Relaxed structures: P3121 BiPO4(0001) on P-3m1 La2O3(0001)

2 cells of BiPO4(0001) on 6 of La2O3(0001), with [1-210] along [1-100]; the film is strained by −2.2% and −2.2% in the plane and +1.0% along its normal. The learned potential PET-MAD placed the film on the substrate, for up to three pairs of terminations. DFT then relaxed up to 6 Å on each side of the interface, with the rest of the substrate held and the rest of the film rigid, and the same atoms of each slab alone.

The interface (18 Bi, 36 La, 126 O and 18 P atoms), relaxed in r2SCAN+rVV10:
198
Lattice="0 6.7967 0 -11.7723 0 0 0 0 50.4" pbc="T T F"
O -7.849 2.262 6.752
O -3.925 2.262 6.752
O -0.001 2.262 6.752
O -9.812 5.66 6.752
O -5.888 5.66 6.752
O -1.963 5.66 6.752
La -9.813 1.127 7.38
La -5.889 1.127 7.38
La -1.965 1.127 7.38
La -7.851 4.525 7.38
La -3.927 4.525 7.38
La -0.003 4.525 7.38
O -11.77 0.007 8.915
O -7.846 0.007 8.915
O -3.922 0.007 8.915
O -9.808 3.405 8.915
O -5.883 3.405 8.915
O -1.959 3.405 8.915
La -7.851 2.263 10.409
La -3.927 2.263 10.409
La -0.003 2.263 10.409
La -9.813 5.662 10.409
La -5.889 5.662 10.409
La -1.965 5.662 10.409
O -9.808 1.134 11.083
O -5.884 1.134 11.083
O -1.96 1.134 11.083
O -11.77 4.532 11.083
O -7.846 4.532 11.083
O -3.922 4.532 11.083
O -7.848 2.266 12.849
O -3.924 2.266 12.849
O 0 2.266 12.849
O -9.81 5.664 12.849
O -5.886 5.664 12.849
O -1.962 5.664 12.849
La -9.81 1.133 13.507
La -5.886 1.133 13.507
La -1.962 1.133 13.507
La -7.848 4.531 13.507
La -3.924 4.531 13.507
La 0 4.531 13.507
O -7.848 0 14.997
O -3.924 0 14.997
O 0 0 14.997
O -9.81 3.398 14.997
O -5.886 3.398 14.997
O -1.962 3.398 14.997
La -7.848 2.266 16.488
La -3.924 2.266 16.488
La 0 2.266 16.488
La -9.81 5.664 16.488
La -5.886 5.664 16.488
La -1.962 5.664 16.488
O -9.81 1.133 17.146
O -5.886 1.133 17.146
O -1.962 1.133 17.146
O -7.848 4.531 17.146
O -3.924 4.531 17.146
O 0 4.531 17.146
O -3.906 2.182 18.939
O -0.041 2.227 18.912
O -5.943 5.636 18.927
O -7.887 2.329 18.978
O -9.8 5.584 19.008
O -1.928 5.71 19.025
La -9.82 1.125 19.637
La -5.94 1.103 19.598
La -1.953 1.168 19.585
La -3.968 4.505 19.641
La -11.767 4.446 19.654
La -7.806 4.566 19.656
O -5.597 2.922 21.1
O -2.294 3.759 21.134
O -8.105 0.394 21.152
O -10.197 2.857 21.398
O -4.241 6.455 21.436
O -11.443 6.019 21.532
O -1.631 1.202 22.012
O -7.579 4.676 22.163
La -3.817 2.063 22.425
La -7.789 2.315 22.524
La -1.862 5.646 22.493
La -9.524 5.733 22.729
La -11.639 2.171 23.266
La -5.672 5.644 23.329
O -5.946 1.192 23.676
O -9.174 0.841 24.041
O -4.554 3.655 24.006
O -9.613 3.572 24.052
O -1.23 3.92 24.097
O -3.426 6.698 24.135
O -1.041 0.394 24.598
O -7.238 3.606 24.75
P -2.439 0.428 25.198
P -8.689 3.85 25.246
O -2.948 1.871 25.548
Bi -5.389 2.402 25.478
O -8.927 5.3 25.619
Bi -8.458 0.579 26.112
O -5.911 6.048 26.068
Bi -1.927 3.869 26.154
O -0.15 2.51 26.373
O -8.965 2.929 26.425
O -2.52 6.365 26.451
O -10.476 0.513 26.722
O -4.377 4.134 26.675
P -5.474 5.106 27.194
P -11.344 1.563 27.436
O -6.616 4.164 27.666
O -0.605 0.787 28.254
O -4.932 5.86 28.434
O -10.568 2.36 28.514
O -8.359 6.346 28.518
Bi -2.725 0.407 28.612
O -2.487 2.848 28.563
Bi -8.62 3.875 28.594
O -7.68 1.899 28.82
O -1.833 5.207 28.776
P -7.974 0.588 29.577
P -2.106 3.925 29.579
O -6.745 0.168 30.406
O -0.859 3.566 30.406
O -9.085 0.772 30.652
O -1.746 0.753 30.715
Bi -11.308 1.814 30.668
O -7.633 4.152 30.715
O -3.199 4.17 30.652
Bi -5.422 5.213 30.668
O -4.089 0.173 30.942
O -9.975 3.572 30.942
P -2.853 0.557 31.763
P -8.739 3.956 31.763
O -3.143 1.81 32.596
O -9.03 5.208 32.596
O -8.329 2.902 32.804
O -2.443 6.3 32.804
Bi -8.176 0.45 32.862
O -0.276 2.446 32.879
Bi -2.29 3.849 32.862
O -6.162 5.844 32.879
O -10.349 0.736 33.111
O -4.462 4.135 33.111
P -11.307 1.609 33.93
P -5.42 5.007 33.93
O -0.484 0.75 34.771
O -6.37 4.149 34.771
Bi -2.668 0.452 35.014
O -10.577 2.474 34.967
Bi -8.554 3.85 35.014
O -4.691 5.873 34.967
O -2.508 2.903 35.074
O -8.394 6.301 35.074
O -7.709 1.814 35.272
O -1.823 5.212 35.272
P -7.987 0.563 36.109
P -2.1 3.961 36.109
O -6.745 0.168 36.916
O -0.859 3.566 36.916
O -9.085 0.772 37.163
O -1.746 0.753 37.226
Bi -11.308 1.814 37.179
O -7.633 4.152 37.226
O -3.199 4.17 37.163
Bi -5.422 5.213 37.179
O -4.089 0.173 37.453
O -9.975 3.572 37.453
P -2.878 0.628 38.285
P -8.777 4.093 38.276
O -3.252 1.904 39.03
O -9.161 5.408 38.953
Bi -2.275 3.849 39.349
Bi -8.14 0.473 39.378
O -0.325 2.521 39.415
O -6.349 5.736 39.367
O -2.437 6.428 39.4
O -10.341 0.924 39.467
O -8.34 3.156 39.471
O -4.464 4.286 39.549
P -11.241 1.726 40.38
P -5.41 5.114 40.419
O -4.689 6.209 41.196
O -1.343 5.139 41.306
O -0.317 0.856 41.362
O -10.476 2.605 41.416
O -6.171 4.199 41.372
O -8.759 6.504 41.453
Bi -2.687 0.074 41.598
O -2.412 2.958 41.635
Bi -8.235 3.81 41.59
O -7.509 1.788 41.819
P -1.825 4.138 42.459
P -8.115 0.557 42.625
Bi -11.341 1.678 43.285
O -0.61 3.617 43.32
O -2.766 5.041 43.286
O -7.17 6.562 43.431
O -9.271 1.214 43.516

The strained slab of P3121 BiPO4(0001) alone (18 Bi, 72 O and 18 P atoms), relaxed in r2SCAN+rVV10:
108
Lattice="0 6.7967 0 -11.7723 0 0 0 0 33.6" pbc="T T F"
O -2.552 2.26 7.245
O -9.199 3.421 7.244
O -4.8 1.045 7.437
O -7.025 4.74 7.353
Bi -5.013 5.577 7.383
P -3.34 1.14 7.95
O -2.826 6.489 7.942
P -8.244 4.118 8.113
O -8.823 5.313 8.996
Bi -2.074 3.538 9.094
Bi -8.091 0.558 9.178
O -4.409 4.304 9.25
O -0.138 2.636 9.31
O -7.732 3.163 9.283
O -10.159 0.893 9.4
O -5.812 6.237 9.383
O -3.219 1.667 9.452
P -11.081 1.764 10.245
P -5.134 5.187 10.305
O -0.199 0.871 11.127
O -6.088 4.436 11.211
O -10.268 2.59 11.275
Bi -8.294 4.02 11.277
O -4.179 5.855 11.291
O -8.055 6.647 11.296
O -2.213 3.052 11.411
Bi -2.361 0.606 11.488
O -1.461 5.366 11.588
O -7.316 2.12 11.737
P -7.636 0.82 12.448
P -1.769 4.134 12.431
O -6.424 0.327 13.252
O -0.538 3.725 13.252
O -8.764 0.931 13.499
Bi -10.988 1.973 13.515
O -2.878 4.329 13.499
Bi -5.101 5.371 13.515
O -1.426 0.912 13.562
O -7.312 4.31 13.562
O -3.768 0.332 13.789
O -9.655 3.731 13.789
P -2.533 0.716 14.61
P -8.419 4.114 14.61
O -2.823 1.968 15.442
O -8.709 5.367 15.442
Bi -7.856 0.609 15.709
O -11.727 2.605 15.726
O -8.008 3.06 15.65
Bi -1.969 4.007 15.709
O -5.841 6.003 15.726
O -2.122 6.459 15.65
O -10.028 0.895 15.958
O -4.142 4.294 15.958
P -10.986 1.767 16.777
P -5.1 5.166 16.777
O -0.163 0.909 17.618
O -6.049 4.307 17.618
O -10.256 2.633 17.814
O -4.37 6.032 17.814
Bi -2.347 0.61 17.861
O -2.187 3.062 17.921
Bi -8.234 4.009 17.861
O -8.073 6.46 17.921
O -7.388 1.972 18.119
O -1.502 5.371 18.119
P -7.666 0.721 18.956
P -1.78 4.12 18.956
O -6.424 0.327 19.763
O -0.538 3.725 19.763
O -8.764 0.931 20.009
Bi -10.988 1.973 20.026
O -2.878 4.329 20.009
Bi -5.101 5.371 20.026
O -1.426 0.912 20.073
O -7.312 4.31 20.073
O -3.768 0.332 20.299
O -9.655 3.731 20.299
P -2.557 0.787 21.132
P -8.456 4.252 21.123
O -8.84 5.567 21.8
O -2.932 2.062 21.877
Bi -7.819 0.632 22.224
Bi -1.954 4.008 22.196
O -6.029 5.895 22.213
O -2.116 6.586 22.247
O -10.02 1.082 22.314
O -0.004 2.68 22.262
O -8.019 3.315 22.318
O -4.144 4.445 22.396
P -10.92 1.884 23.227
P -5.09 5.272 23.266
O -4.368 6.367 24.043
O -11.769 1.015 24.209
O -5.851 4.357 24.219
O -1.022 5.297 24.153
O -10.155 2.764 24.263
O -8.438 6.663 24.3
Bi -2.366 0.233 24.445
Bi -7.914 3.969 24.437
O -2.091 3.116 24.481
O -7.188 1.946 24.666
P -1.505 4.297 25.305
P -7.794 0.715 25.472
Bi -11.02 1.837 26.131
O -2.445 5.199 26.133
O -0.29 3.775 26.166
O -6.85 6.721 26.278
O -8.95 1.373 26.363
